Relaxed point defects in Ba5Nb2O11 (C2/c)

Each is one defect in a periodic cell, named by the atoms that it adds and removes. Nearby atoms may have rearranged, and its site needn't be the most stable one. Unless it was free, the lattice is the bulk crystal's, which may come from another functional.

One interstitial O atom (Ba30Nb12O67, charge -4), loosely relaxed in r2SCAN:
109
Lattice="0 -10.4596 0 9.1152 -5.2298 0.0353 -0.5284 0 18.3632" pbc="T T T"
O 4.622 -5.814 0.105
O 7.386 -5.789 0.098
Ba 5.859 -8.102 0.365
Ba 8.609 -14.014 0.528
Ba 3.352 -3.554 0.552
O 5.982 -13.464 1.127
O 6.144 -10.665 2.137
O 1.593 -7.706 2.091
O 0.294 -10.617 2.188
O 1.302 -2.83 2.229
O 7.596 -7.827 2.313
Ba 6.01 -5.384 2.411
O 4.435 -7.917 2.52
O 3.157 -5.258 2.54
Ba 8.97 -10.511 2.579
Ba 3.044 -10.396 2.56
O 7.86 -13.03 2.709
O 4.097 -12.761 2.657
Nb 5.999 -12.423 2.893
Nb 0.013 -1.78 3.114
Nb 2.916 -6.982 3.234
O 5.857 -13.701 4.545
Ba 6.038 -8.757 4.534
O 1.593 -6.15 4.65
O 7.739 -6.091 4.558
Ba 2.894 -3.498 4.637
O 7.312 -11.373 4.745
O 4.664 -11.126 4.712
Ba -0.125 -8.715 4.737
O 8.916 -8.563 4.706
O 2.699 -8.545 4.721
O 1.306 -1.148 4.664
O 4.336 -6.416 4.865
Nb 5.881 -12.07 5.967
Nb 8.883 -6.989 6.077
Nb 2.877 -7.029 6.164
Ba -0.163 -5.252 6.639
Ba 5.89 -5.084 6.592
Ba 2.836 -10.521 6.653
O 4.359 -12.962 6.901
O 7.298 -7.653 6.911
O -0.136 -0.068 6.952
O 7.21 -13.099 7.091
O 1.25 -7.633 7.06
O 2.954 -5.344 7.079
O 5.96 -10.582 7.207
O 1.076 -2.633 7.173
O 4.008 -8.037 7.345
Ba 8.843 -13.991 8.818
Ba 5.958 -8.642 8.843
Ba 2.84 -3.484 8.82
O 3.234 -11.078 9.209
O 1.994 -10.228 9.214
O 8.388 -9.772 9.209
O 6.534 -5.534 9.153
O 0.534 -5.352 9.214
O 5.306 -4.665 9.198
Ba 5.729 -12.209 9.431
Ba 2.683 -6.936 9.534
Ba -0.255 -1.69 9.505
O 7.568 -12.93 11.141
O 4.593 -7.658 11.096
O 1.436 -2.527 11.241
O 5.725 -10.31 11.263
O 8.679 -15.558 11.372
O 1.307 -7.972 11.426
O 2.78 -5.137 11.374
O 7.352 -7.899 11.484
O 4.297 -2.701 11.457
Ba 2.702 -10.478 11.732
Ba 8.757 -10.4 11.74
Ba 5.765 -5.217 11.748
Nb -0.284 -8.648 12.245
Nb 5.752 -8.683 12.252
Nb 2.735 -3.475 12.3
O 4.2 -9.15 13.492
O 7.292 -14.528 13.65
O 1.242 -4.13 13.597
Ba 5.692 -12.241 13.692
O 0.846 -9.622 13.699
O 6.954 -9.597 13.747
O -0.333 -7.134 13.692
Ba -0.376 -1.694 13.684
Ba 2.618 -6.903 13.827
O 3.942 -4.312 13.841
O 2.813 -1.906 13.773
O 5.903 -7.156 13.851
Nb 8.513 -14.011 15.231
Nb 5.591 -8.687 15.189
Nb 2.625 -3.469 15.253
O 5.148 -10.5 15.615
Ba -0.411 -5.209 15.708
Ba 2.477 -10.388 15.751
O 1.088 -2.552 15.908
O 0.975 -8.032 15.963
O 2.301 -5.187 15.988
O 8.523 -5.244 16.049
O 4.157 -7.819 16.075
O 7.142 -13.081 16.178
Ba 5.493 -5.228 16.393
O 3.988 -2.837 16.404
O 6.971 -8.422 16.478
Ba 5.494 -11.557 17.871
Ba 2.012 -6.968 18.024
Ba -0.263 -1.896 18.05
O 8.35 -11.232 18.266
O 2.407 -11.134 18.303
O 3.221 -9.862 18.297
O 0.167 -4.827 18.36

One interstitial O atom (Ba30Nb12O67, charge -1, atomic moments summing to 0.9 μB), loosely relaxed in r2SCAN:
109
Lattice="0 -10.4596 0 9.1152 -5.2298 0.0353 -0.5284 0 18.3632" pbc="T T T"
O 5.187 -5.578 0.055
O 5.945 -4.295 0.062
Ba 3.22 -3.621 0.437
Ba 9.037 -14.318 0.468
Ba 6.157 -8.507 0.529
O 8.041 -6.148 1.451
O 1.621 -7.785 2.002
O 7.501 -12.954 2.147
O 5.863 -10.608 2.051
O 1.349 -2.57 2.208
O 4.551 -13.096 2.341
O 4.502 -7.734 2.341
O 2.974 -5.288 2.383
Ba 0.005 -5.261 2.521
Ba 2.979 -10.544 2.573
O 0.276 -10.313 2.638
O 7.63 -8.367 2.58
Ba 5.871 -5.172 2.668
Nb 6.051 -12.16 3.115
Nb 8.929 -7.021 3.108
Nb 2.926 -7.042 3.163
O 4.602 -11.427 4.577
O 7.268 -11.361 4.592
Ba 5.97 -8.733 4.641
O 2.969 -8.534 4.629
O 1.507 -6.309 4.582
O 7.61 -6.297 4.556
Ba 2.864 -3.475 4.566
O 6.068 -13.744 4.655
O 0.038 -3.33 4.709
O 1.243 -1.048 4.676
Ba 8.96 -13.931 4.756
O 4.221 -6.162 4.76
Nb 5.845 -12.198 6.065
Nb 2.85 -6.927 6.115
Nb -0.125 -1.785 6.057
Ba 2.838 -10.433 6.639
Ba 5.97 -5.263 6.635
Ba 8.897 -10.489 6.671
O 4.393 -13.052 6.937
O 8.827 -5.258 6.907
O 5.79 -10.499 6.961
O 1.399 -7.877 6.966
O 7.461 -7.814 6.985
O 2.621 -5.271 7.028
O 7.313 -12.903 7.113
O 4.231 -7.664 7.24
O 1.189 -2.435 7.298
Ba 8.853 -14.012 8.836
Ba 5.893 -8.745 8.84
Ba 2.93 -3.501 8.846
O 3.48 -10.775 9.205
O 8.127 -10.199 9.222
O 2.175 -10.016 9.2
O 0.24 -5.834 9.217
O 6.617 -5.511 9.22
O 5.478 -4.541 9.158
Ba 5.82 -12.144 9.551
Ba 2.63 -7.041 9.551
Ba 8.811 -6.947 9.562
O 1.388 -2.81 11.104
O 7.468 -13.217 11.237
O 4.426 -7.978 11.16
O 3.01 -5.19 11.345
O -0.095 -10.43 11.473
O 5.931 -10.439 11.514
O 7.277 -7.891 11.479
O 4.251 -2.634 11.458
O 1.227 -7.879 11.564
Ba 2.717 -10.479 11.744
Ba 5.756 -5.217 11.731
Ba 8.742 -10.478 11.777
Nb -0.31 -8.731 12.338
Nb 5.751 -8.716 12.327
Nb 2.731 -3.517 12.259
O 1.399 -4.406 13.578
O 7.399 -14.808 13.719
O 4.352 -9.521 13.684
O 2.585 -1.958 13.685
O 8.616 -12.417 13.812
Ba 5.673 -12.189 13.773
O 5.59 -7.155 13.755
Ba 2.68 -6.956 13.758
Ba 8.67 -6.938 13.758
O 7.065 -9.373 13.929
O 4.062 -4.172 13.889
O 0.955 -9.431 13.97
Nb 2.598 -3.499 15.202
Nb 8.581 -14.009 15.327
Nb 5.587 -8.686 15.285
Ba -0.404 -5.292 15.738
Ba 2.608 -10.462 15.823
O 0.916 -2.778 15.772
Ba 5.594 -5.24 15.915
O 3.978 -7.94 16.026
O 6.986 -13.196 16.055
O 2.512 -5.165 16.113
O 5.536 -10.376 16.153
O 8.48 -5.196 16.279
O 0.681 -7.853 16.429
O 6.8 -7.727 16.391
O 3.737 -2.512 16.365
Ba -0.256 -2.14 17.907
Ba 5.637 -12.126 18.012
Ba 2.475 -7.049 18.023
O 7.902 -10.125 18.298
O 0.29 -4.899 18.303
O 1.805 -10.914 18.354
O 2.87 -9.846 18.365

One interstitial O atom (Ba30Nb12O67, charge -3, atomic moments summing to 0.9 μB), loosely relaxed in r2SCAN:
109
Lattice="0 -10.4596 0 9.1152 -5.2298 0.0353 -0.5284 0 18.3632" pbc="T T T"
O 4.876 -5.809 0.083
O 7.126 -5.823 0.077
Ba 5.867 -8.229 0.405
Ba 8.572 -13.958 0.53
Ba 3.385 -3.499 0.547
O 5.989 -13.476 1.166
O 1.605 -7.762 2.037
O 0.248 -0.208 2.034
O 6.126 -10.66 2.119
O 1.303 -2.821 2.19
O 7.596 -7.838 2.302
O 3.129 -5.307 2.42
O 4.43 -7.913 2.508
Ba 5.97 -5.39 2.544
Ba 8.972 -10.493 2.569
Ba 3.032 -10.411 2.553
O 7.878 -12.991 2.715
O 4.101 -12.78 2.683
Nb 6.006 -12.408 2.91
Nb 0.019 -1.77 3.087
Nb 2.883 -7.003 3.205
Ba 6.024 -8.769 4.543
O 7.747 -6.075 4.533
O 5.876 -13.7 4.556
O 1.582 -6.15 4.605
Ba 2.879 -3.507 4.632
O 1.297 -1.116 4.605
O 7.295 -11.354 4.738
O 4.658 -11.127 4.71
O 2.708 -8.536 4.707
O 8.927 -8.549 4.692
Ba 8.967 -13.911 4.801
O 4.316 -6.365 4.82
Nb 5.871 -12.063 5.977
Nb 2.884 -7.015 6.145
Nb 8.879 -6.979 6.059
Ba 2.822 -10.515 6.649
Ba -0.168 -5.241 6.636
Ba 5.88 -5.076 6.606
O 4.358 -12.955 6.908
O 7.303 -7.636 6.903
O -0.124 -0.056 6.936
O 1.263 -7.622 7.043
O 7.219 -13.083 7.087
O 2.946 -5.328 7.055
O 1.092 -2.608 7.141
O 5.963 -10.572 7.213
O 4.036 -8.005 7.312
Ba 8.838 -13.981 8.82
Ba 5.965 -8.63 8.845
Ba 2.824 -3.489 8.816
O 3.218 -11.062 9.214
O 2.002 -10.176 9.225
O 8.409 -9.751 9.216
O 6.562 -5.494 9.164
O 0.525 -5.377 9.213
O 5.321 -4.643 9.203
Ba 5.719 -12.204 9.441
Ba 2.672 -6.96 9.538
Ba -0.242 -1.675 9.511
O 4.591 -7.648 11.109
O 7.547 -12.946 11.185
O 5.733 -10.298 11.266
O 1.42 -2.537 11.265
O 8.714 -15.57 11.415
O 2.764 -5.14 11.37
O 1.295 -7.965 11.466
O 7.349 -7.883 11.5
O 4.281 -2.688 11.466
Ba 2.692 -10.484 11.745
Ba 8.759 -10.399 11.746
Ba 5.77 -5.215 11.745
Nb -0.296 -8.653 12.273
Nb 5.751 -8.678 12.259
Nb 2.736 -3.487 12.304
O 4.2 -9.145 13.501
O 1.24 -4.132 13.626
O 7.284 -14.543 13.685
Ba 5.696 -12.238 13.696
O -0.318 -7.145 13.736
Ba -0.366 -1.703 13.682
O 0.835 -9.617 13.765
O 6.95 -9.591 13.76
Ba 2.605 -6.914 13.817
O 3.945 -4.327 13.833
O 2.8 -1.916 13.797
O 5.9 -7.147 13.882
Nb 5.583 -8.703 15.198
Nb 8.527 -14.009 15.264
Nb 2.615 -3.463 15.256
O 5.13 -10.51 15.619
Ba -0.413 -5.22 15.715
Ba 2.478 -10.39 15.775
O 2.331 -5.198 15.996
O 1.106 -2.552 15.983
O 0.958 -8.055 16.082
O 4.153 -7.824 16.089
Ba 5.51 -5.239 16.135
O 8.453 -5.241 16.116
O 7.136 -13.065 16.169
O 4.026 -2.88 16.371
O 6.965 -8.449 16.495
Ba 5.474 -11.6 17.856
Ba 2.102 -6.897 18.024
Ba -0.349 -1.91 18.028
O 8.409 -11.257 18.27
O 2.577 -11.241 18.306
O 3.22 -9.883 18.301
O 0.187 -4.82 18.348

Ba in place of one Nb atom (Ba31Nb11O66, charge -3), loosely relaxed in r2SCAN:
108
Lattice="0 -10.4596 0 9.1152 -5.2298 0.0353 -0.5284 0 18.3632" pbc="T T T"
O 2.584 -11.113 0.051
O 8.264 -10.479 0.069
O 3.744 -10.159 0.053
O 5.367 -5.755 0.087
O 6.649 -4.978 0.145
O 0.532 -4.671 0.076
Ba 8.911 -13.979 0.276
Ba 5.989 -8.7 0.382
Ba 2.951 -3.557 0.359
O 4.671 -13.024 2.01
O 1.622 -7.807 1.975
O 7.704 -7.804 2.059
O 0.091 -0.091 2.15
O 7.556 -12.972 2.306
O 6.082 -10.503 2.299
O 3.101 -5.313 2.277
O 1.465 -2.629 2.32
O 4.471 -7.856 2.356
Ba 2.958 -10.48 2.562
Ba 8.982 -10.449 2.601
Ba 5.927 -5.287 2.622
Nb 5.998 -12.227 3.121
Nb 2.914 -7.012 3.122
Nb -0.051 -1.733 3.081
O 5.909 -13.788 4.539
O 4.606 -11.432 4.529
O 1.57 -6.22 4.481
O 7.63 -6.241 4.469
Ba 8.97 -13.977 4.613
Ba 5.959 -8.758 4.576
O 2.854 -8.562 4.608
O 8.959 -8.569 4.622
Ba 2.877 -3.536 4.606
O 1.212 -0.994 4.616
O 7.295 -11.467 4.703
O 4.297 -6.315 4.709
Nb 5.896 -12.227 6.066
Nb 2.905 -7.016 6.086
Nb 8.896 -7.017 6.06
Ba 2.865 -10.534 6.617
Ba -0.146 -5.282 6.667
Ba 5.921 -5.228 6.675
O 4.345 -13.061 6.821
O 1.275 -7.725 6.828
O 8.787 -5.282 6.824
O 7.342 -7.778 6.871
O 2.821 -5.288 6.857
O 7.218 -13.19 7.011
O 1.212 -2.522 7.023
O 5.849 -10.595 7.052
O 4.151 -7.891 7.233
Ba -0.095 -8.763 8.688
Ba 2.807 -3.51 8.781
Ba 6.031 -8.787 8.893
O 2.028 -10.258 9.094
O 8.704 -9.491 9.106
O 0.792 -5.133 9.107
O 3.284 -11.069 9.192
O 5.211 -4.802 9.219
O 6.561 -5.468 9.267
Ba 5.602 -12.327 9.535
Ba 2.746 -6.924 9.633
Ba -0.241 -1.641 9.605
O 7.892 -12.247 10.006
O 4.644 -7.87 11.098
O 1.668 -2.697 11.106
O 5.832 -10.473 11.368
O 7.369 -8.067 11.543
O 1.58 -7.915 11.465
O 2.976 -5.195 11.53
Ba -0.265 -5.146 11.562
O -0.118 -0.352 11.61
O 4.581 -2.854 11.735
Ba 2.489 -10.375 11.778
Ba 5.686 -5.425 11.855
Ba 8.375 -13.739 11.996
Nb 5.773 -8.855 12.313
Nb 2.861 -3.467 12.351
O 4.308 -9.486 13.654
Ba 2.504 -7.005 13.745
O 1.332 -4.216 13.668
O 5.64 -7.183 13.811
Ba 8.651 -6.911 13.809
O 2.732 -1.936 13.793
O 6.976 -9.484 13.93
O 7.19 -14.771 14.036
O 3.966 -4.328 14.038
O 8.58 -12.252 14.064
Ba 5.596 -12.199 14.082
O 0.984 -9.384 14.13
Nb 8.601 -13.927 15.236
Nb 5.526 -8.661 15.252
Nb 2.516 -3.545 15.272
Ba 2.513 -10.514 15.86
Ba 8.593 -10.455 15.903
Ba 5.635 -5.207 15.921
O 0.993 -2.618 16.022
O 5.433 -10.37 16.144
O 3.941 -7.939 16.058
O 7.022 -13.141 16.312
O 2.329 -5.131 16.299
O 8.579 -15.558 16.381
O 6.805 -7.843 16.423
O 3.838 -2.69 16.406
O 0.665 -7.788 16.561
Ba 5.512 -12.098 18.029
Ba 2.52 -7.032 18
Ba -0.468 -1.772 17.981

Ba in place of one O atom (Ba31Nb12O65, charge +4), loosely relaxed in r2SCAN:
108
Lattice="0 -10.4596 0 9.1152 -5.2298 0.0353 -0.5284 0 18.3632" pbc="T T T"
O 1.94 -10.715 0.214
O 2.805 -9.504 0.274
Ba 0.124 -8.786 0.545
Ba 5.968 -8.702 0.486
Ba 2.929 -3.592 0.519
O 4.582 -12.553 1.768
O 7.655 -7.639 1.981
O 1.487 -7.456 2.134
O 7.357 -13.165 2.245
O 6.337 -10.459 2.26
O 4.374 -7.892 2.276
O 1.356 -2.644 2.264
O 0.078 -10.462 2.428
O 3.32 -5.209 2.372
Ba -0.074 -5.22 2.59
Ba 6.054 -5.248 2.587
Ba 2.868 -10.464 2.723
Nb 5.958 -12.149 3.096
Nb 9.014 -6.982 3.181
Nb 2.984 -6.92 3.174
O 5.711 -13.715 4.479
O 4.636 -11.299 4.489
Ba 8.932 -13.919 4.637
O 7.32 -11.553 4.633
Ba 5.953 -8.707 4.602
O 2.747 -8.489 4.591
O 8.806 -8.539 4.616
O 7.627 -6.178 4.552
O 1.672 -6.014 4.586
Ba 2.862 -3.526 4.662
O 1.258 -1.167 4.698
O 4.349 -6.386 4.763
Nb 5.839 -12.185 6.004
Nb 2.864 -6.97 6.096
Nb 8.878 -7.001 6.095
Ba 2.83 -10.441 6.512
Ba -0.189 -5.246 6.575
Ba 5.901 -5.186 6.627
O 4.319 -12.967 6.87
O 1.227 -7.65 6.853
O 7.282 -7.654 6.945
O 8.91 -5.28 6.898
O 7.174 -13.113 7.026
O 5.857 -10.542 6.975
O 2.944 -5.326 7.063
O 0.988 -2.706 7.201
O 4.01 -7.959 7.287
Ba -0.216 -8.712 8.599
Ba 5.934 -8.707 8.762
Ba 2.826 -3.474 8.776
O 3.158 -11.137 8.977
O 1.975 -10.21 9.04
O 8.219 -10.101 9.179
O 0.42 -5.586 9.2
O 5.445 -4.511 9.223
O 6.682 -5.36 9.25
Ba 5.807 -12.184 9.39
Ba 2.635 -6.952 9.494
Ba 8.839 -6.843 9.541
O 7.731 -12.976 10.978
O 4.493 -7.758 11.156
Ba 2.901 -10.547 11.327
O 5.838 -10.327 11.309
O 1.373 -2.552 11.274
O 2.844 -5.033 11.359
O 4.247 -12.978 11.493
O 7.344 -7.874 11.532
Ba 8.758 -10.328 11.67
O 1.51 -8.13 11.729
Ba 5.762 -5.193 11.686
O 0.005 -10.439 11.824
Nb 5.756 -8.667 12.243
Nb -0.307 -8.616 12.163
Nb 2.734 -3.379 12.288
O 7.363 -14.384 13.539
O 4.357 -9.576 13.554
Ba 2.86 -6.548 13.556
Ba 5.516 -12.12 13.748
O 1.314 -4.145 13.674
O 0.126 -7.49 13.833
O 5.582 -7.203 13.801
Ba 8.653 -7.186 13.815
O 4.014 -4.098 13.835
O 6.99 -9.513 13.899
O 2.635 -1.755 13.957
Ba 2.034 -9.624 14.284
Nb 5.538 -8.827 15.248
Nb 8.339 -13.875 15.314
Nb 2.572 -3.5 15.296
O 8.65 -5.229 15.724
O 3.763 -8.368 15.928
O 2.492 -5.289 15.942
Ba 5.511 -5.292 15.854
Ba -0.407 -5.234 15.851
O 6.785 -13.213 16
O 5.605 -10.48 16.226
O 1.098 -2.721 16.229
O 6.719 -7.84 16.346
O 0.567 -7.901 16.385
O 3.955 -2.932 16.51
Ba 3.085 -11.024 16.836
Ba 2.486 -6.955 17.975
Ba 8.47 -6.933 18.038
Ba 5.918 -12.377 18.21
O 5.022 -5.798 18.35
O 6.32 -5.028 18.321
O 8.108 -11.044 18.36
O 0.273 -5.056 18.352

Nb in place of one Ba atom (Ba29Nb13O66, charge +1), loosely relaxed in r2SCAN:
108
Lattice="0 -10.4596 0 9.1152 -5.2298 0.0353 -0.5284 0 18.3632" pbc="T T T"
O 3.615 -9.961 0.028
O 6.628 -4.684 0.041
O 8.468 -10.894 0.072
O 0.654 -4.917 0.063
Ba 9.033 -13.883 0.333
Ba 5.994 -8.791 0.432
Ba 2.918 -3.511 0.407
O 1.677 -7.751 1.945
O 7.767 -7.773 1.993
O 4.642 -12.913 2.147
O -0.06 -10.44 2.192
O 7.542 -12.896 2.309
O 4.562 -7.61 2.338
O 1.524 -2.407 2.318
O 2.991 -5.189 2.399
O 6.049 -10.419 2.506
Ba 2.959 -10.467 2.555
Ba 9.023 -10.401 2.645
Ba 5.961 -5.202 2.568
Nb 2.934 -6.964 3.114
Nb -0.074 -1.669 3.085
Nb 6.048 -12.195 3.217
O 2.966 -8.536 4.514
O 7.603 -6.196 4.521
Ba 8.971 -13.944 4.555
O 5.998 -13.758 4.629
Ba 5.941 -8.628 4.638
O 1.498 -6.344 4.56
Ba 2.846 -3.487 4.636
O -0.042 -3.209 4.569
O 1.128 -0.761 4.652
O 4.615 -11.461 4.812
O 4.164 -6.116 4.821
O 7.312 -11.468 4.855
Nb 5.892 -12.231 6.149
Nb 2.855 -7.009 6.055
Nb 8.923 -6.885 6.079
Ba 2.84 -10.457 6.597
O 7.418 -7.781 6.826
Ba 5.903 -5.259 6.759
Ba 8.891 -10.32 6.893
O 1.312 -8.164 6.878
O 1.316 -2.403 6.943
O 4.21 -7.934 7.003
O 4.537 -2.748 7.097
O 7.449 -13.296 7.236
O 2.503 -5.524 7.172
O 8.768 -5.243 7.161
O 6.013 -10.809 7.395
Nb -0.081 -8.544 8.299
Ba 6.085 -8.732 8.948
O 0.191 -6.844 8.932
Ba 2.627 -3.567 8.873
O 2.941 -9.912 9.113
O 8.714 -9.202 9.19
O 5.79 -6.142 9.247
O 4.999 -4.877 9.217
O 1.484 -9.653 9.301
Ba 6.02 -12.602 9.622
Ba 2.872 -7.175 9.565
Ba 8.789 -6.662 9.653
O 8.083 -14.192 10.137
O 1.576 -2.562 11.164
O 6.108 -10.471 11.338
Ba -0.146 -5.151 11.406
O 2.786 -5.13 11.369
O 4.375 -13.125 11.541
O 4.394 -8.062 11.458
O 7.245 -7.778 11.588
O 1.144 -7.692 11.565
Ba 2.865 -10.5 11.745
O 0.25 -10.668 11.792
Ba 5.597 -5.418 11.786
Nb -0.189 -8.904 12.126
Nb 2.773 -3.46 12.319
Nb 5.882 -8.853 12.378
O 7.325 -14.544 13.283
O 1.296 -4.182 13.629
O 8.589 -12.386 13.71
O 4.443 -9.641 13.746
Ba 2.62 -6.938 13.74
O 1.016 -9.299 13.823
O 2.681 -1.919 13.833
Ba -0.377 -1.82 13.8
Ba 5.664 -12.173 13.878
O 5.636 -7.191 13.889
O 3.999 -4.253 13.903
O 7.084 -9.417 13.958
Nb 8.63 -13.826 15.132
Nb 5.556 -8.692 15.311
Nb 2.548 -3.487 15.256
Ba 2.563 -10.434 15.792
Ba 5.639 -5.201 15.82
Ba 8.648 -10.43 15.855
O 8.443 -5.165 15.87
O 7.03 -13.178 16.014
O 3.956 -7.977 16.065
O 2.402 -5.205 16.071
O 0.997 -2.71 16.109
O 5.524 -10.398 16.219
O 0.74 -7.867 16.348
O 3.829 -2.691 16.437
O 6.813 -7.879 16.524
Ba -0.489 -1.588 17.92
Ba 5.6 -12.226 18.001
Ba 2.572 -6.945 17.962
O 1.747 -10.632 18.351
O 4.792 -5.424 18.357

Nb in place of one Ba atom (Ba29Nb13O66, charge +3), loosely relaxed in r2SCAN:
108
Lattice="0 -10.4596 0 9.1152 -5.2298 0.0353 -0.5284 0 18.3632" pbc="T T T"
O 3.825 -10.304 0.039
O 8.5 -11.01 0.083
O 5.513 -5.794 0.068
O 0.754 -5.165 0.054
O 6.777 -4.988 0.097
Ba 8.945 -13.842 0.404
Ba 6.003 -8.738 0.413
Ba 2.894 -3.476 0.414
O 0.211 -10.491 2.131
O 1.505 -7.672 2.09
O 7.655 -7.661 2.085
O 4.538 -12.883 2.212
O 7.425 -13.155 2.319
O 6.194 -10.503 2.411
O 4.396 -7.9 2.375
O 3.168 -5.283 2.388
O 1.393 -2.694 2.377
Ba 3.026 -10.484 2.556
Ba 9.039 -10.398 2.617
Ba 5.945 -5.258 2.611
Nb -0.047 -1.644 3.063
Nb 6.036 -12.236 3.2
Nb 2.901 -7.002 3.162
Ba -0.095 -8.724 4.406
O 7.752 -6.046 4.521
Ba 5.994 -8.728 4.592
O 2.709 -8.532 4.647
O 1.647 -6.136 4.636
Ba 2.908 -3.501 4.628
O 5.818 -13.749 4.658
O 8.823 -8.52 4.66
O 1.251 -1.017 4.663
O 7.416 -11.624 4.76
O 4.725 -11.288 4.778
O 4.376 -6.403 4.835
Nb 8.906 -7.075 6.017
Nb 5.92 -12.164 6.124
Nb 2.985 -6.977 6.083
Ba 2.846 -10.531 6.624
Ba -0.127 -5.204 6.726
Ba 5.916 -5.178 6.725
O 7.327 -7.622 6.904
O 1.173 -2.633 6.988
O 4.51 -12.986 7.097
O 1.174 -7.711 7.075
O 2.898 -5.389 7.088
O -0.191 -0.033 7.091
O 7.451 -13.305 7.164
O 6.187 -10.666 7.237
O 3.975 -8.108 7.244
Nb -0.076 -8.788 8.011
Ba 5.972 -8.659 8.933
Ba 2.784 -3.417 8.941
O 2.294 -11.038 9.116
O 1.543 -9.76 9.187
O 8.481 -9.566 9.23
O 6.186 -5.868 9.225
O 0.651 -5.097 9.226
O 5.268 -4.682 9.244
Ba 2.549 -6.975 9.599
Ba -0.268 -1.53 9.623
Ba 6.14 -12.508 9.708
O 8.608 -13.475 9.767
O 5.975 -10.41 11.342
O 4.29 -8.071 11.251
O 4.054 -12.873 11.376
O 2.95 -5.102 11.423
O 1.233 -2.723 11.449
O 7.147 -7.797 11.518
Ba 2.661 -10.473 11.735
O -0.325 -10.437 11.701
O 1.173 -7.539 11.673
Ba -0.276 -5.083 11.717
Ba 5.728 -5.358 11.753
O 7.005 -13.471 11.999
Nb -0.264 -8.617 12.184
Nb 5.719 -8.798 12.318
Nb 2.779 -3.45 12.345
O 4.332 -9.552 13.705
Ba -0.332 -1.872 13.718
Ba 5.606 -12.113 13.835
O 0.798 -9.422 13.804
Ba 2.74 -6.881 13.77
O 1.334 -4.327 13.763
O 8.518 -12.546 13.916
O 7.041 -9.438 13.88
O 5.596 -7.168 13.864
O 4.062 -4.151 13.864
O 2.588 -1.927 13.889
Nb -0.403 -8.703 15.312
Nb 5.61 -8.699 15.281
Nb 2.524 -3.51 15.292
O 8.277 -5.291 15.747
Ba 2.665 -10.456 15.818
Ba 8.606 -10.42 15.89
Ba 5.516 -5.214 15.925
O 7.091 -13.264 16.128
O 5.521 -10.446 16.108
O 2.523 -5.252 16.114
O 4.061 -7.975 16.152
O 1.002 -2.777 16.189
O 3.877 -2.767 16.447
O 0.895 -8.188 16.546
O 6.938 -8.026 16.478
Ba -0.516 -1.532 17.895
Ba 5.539 -12.146 18.008
Ba 2.579 -6.928 18.039
O 1.999 -11.054 18.37

Nb in place of one Ba atom (Ba29Nb13O66, charge -1), loosely relaxed in r2SCAN:
108
Lattice="0 -10.4596 0 9.1152 -5.2298 0.0353 -0.5284 0 18.3632" pbc="T T T"
O 2.485 -10.952 0.033
O 3.75 -10.139 0.023
O 0.579 -4.64 0.036
O 6.872 -5.214 0.068
Ba 9.037 -14.057 0.278
Ba 6.03 -8.703 0.37
Ba 2.932 -3.491 0.355
O 1.558 -7.649 1.945
O 4.628 -12.888 1.982
O 7.504 -13.042 2.117
O 7.71 -7.734 2.141
O 0.182 -10.503 2.219
O 6.167 -10.476 2.326
O 3.243 -5.283 2.255
O 4.435 -7.906 2.362
O 1.488 -2.616 2.401
Ba 3.05 -10.486 2.566
Ba 9.004 -10.394 2.577
Ba 5.991 -5.315 2.562
Nb 6.057 -12.241 3.072
Nb 2.918 -6.971 3.085
Nb -0.014 -1.69 3.139
Ba -0.09 -8.706 4.314
O 5.917 -13.801 4.442
O 1.637 -6.076 4.453
O 7.691 -6.112 4.529
O 7.425 -11.593 4.614
O 4.701 -11.408 4.573
Ba 5.962 -8.779 4.578
O 2.681 -8.489 4.581
Ba 2.95 -3.518 4.598
O 8.931 -8.523 4.682
O 4.329 -6.365 4.744
O 1.198 -0.981 4.758
Nb 5.974 -12.26 5.998
Nb 2.889 -6.942 6.022
Nb 8.854 -7.022 6.085
Ba 8.91 -10.371 6.739
Ba 5.844 -5.226 6.72
Ba 2.999 -10.605 6.848
O 7.29 -7.822 6.822
O 4.505 -2.709 6.799
O 1.097 -7.432 6.926
O 2.827 -5.269 6.895
O 7.4 -13.246 6.991
O 6.049 -10.636 6.97
O 3.944 -7.978 7.207
O 8.478 -5.376 7.201
O 1.098 -2.439 7.2
Nb 0.053 -8.856 7.737
Ba 5.826 -8.809 8.89
Ba 2.905 -3.396 8.908
O 1.297 -9.455 8.97
O 3.77 -11.295 9.132
O 8.309 -9.712 9.235
O 6.078 -5.985 9.248
O 0.584 -5.034 9.222
O 5.077 -4.871 9.217
Ba 6.069 -12.399 9.541
Ba 2.509 -6.923 9.57
Ba 8.725 -6.79 9.633
O 4.279 -8.119 11.155
O 1.348 -2.688 11.267
Ba 2.79 -10.527 11.358
O 6.036 -10.393 11.37
O 7.154 -7.732 11.524
O 2.899 -5.176 11.502
O 4.234 -2.64 11.523
O 7.246 -13.3 11.601
O -0.035 -10.449 11.6
O 1.077 -7.625 11.604
Ba -0.324 -5.177 11.747
Ba 5.72 -5.225 11.796
Nb -0.274 -8.729 12.338
Nb 5.708 -8.747 12.279
Nb 2.726 -3.469 12.335
O 4.405 -9.635 13.646
Ba 5.703 -12.192 13.727
O 1.342 -4.334 13.735
O 5.461 -7.175 13.762
Ba 2.635 -6.947 13.772
O 2.578 -1.937 13.82
Ba -0.359 -1.715 13.759
O 7.468 -14.893 13.863
O 8.517 -12.372 13.925
O 7.087 -9.332 13.863
O 1.029 -9.241 13.95
O 4.047 -4.157 13.944
Nb 5.589 -8.721 15.209
Nb 8.608 -13.92 15.308
Nb 2.583 -3.489 15.274
Ba 2.569 -10.481 15.776
Ba -0.443 -5.192 15.797
Ba 5.636 -5.249 15.833
O 5.615 -10.416 16.093
O 3.989 -8.046 16.055
O 0.995 -2.738 16.069
O 7.007 -13.326 16.236
O -0.318 -10.374 16.217
O 2.546 -5.169 16.205
O 6.855 -7.801 16.325
O 0.691 -7.721 16.483
O 3.821 -2.631 16.47
Ba 5.593 -12.091 17.988
Ba 2.603 -7.003 17.961
Ba -0.482 -1.783 17.962
O 7.791 -10.458 18.382
O 5.011 -5.897 18.381
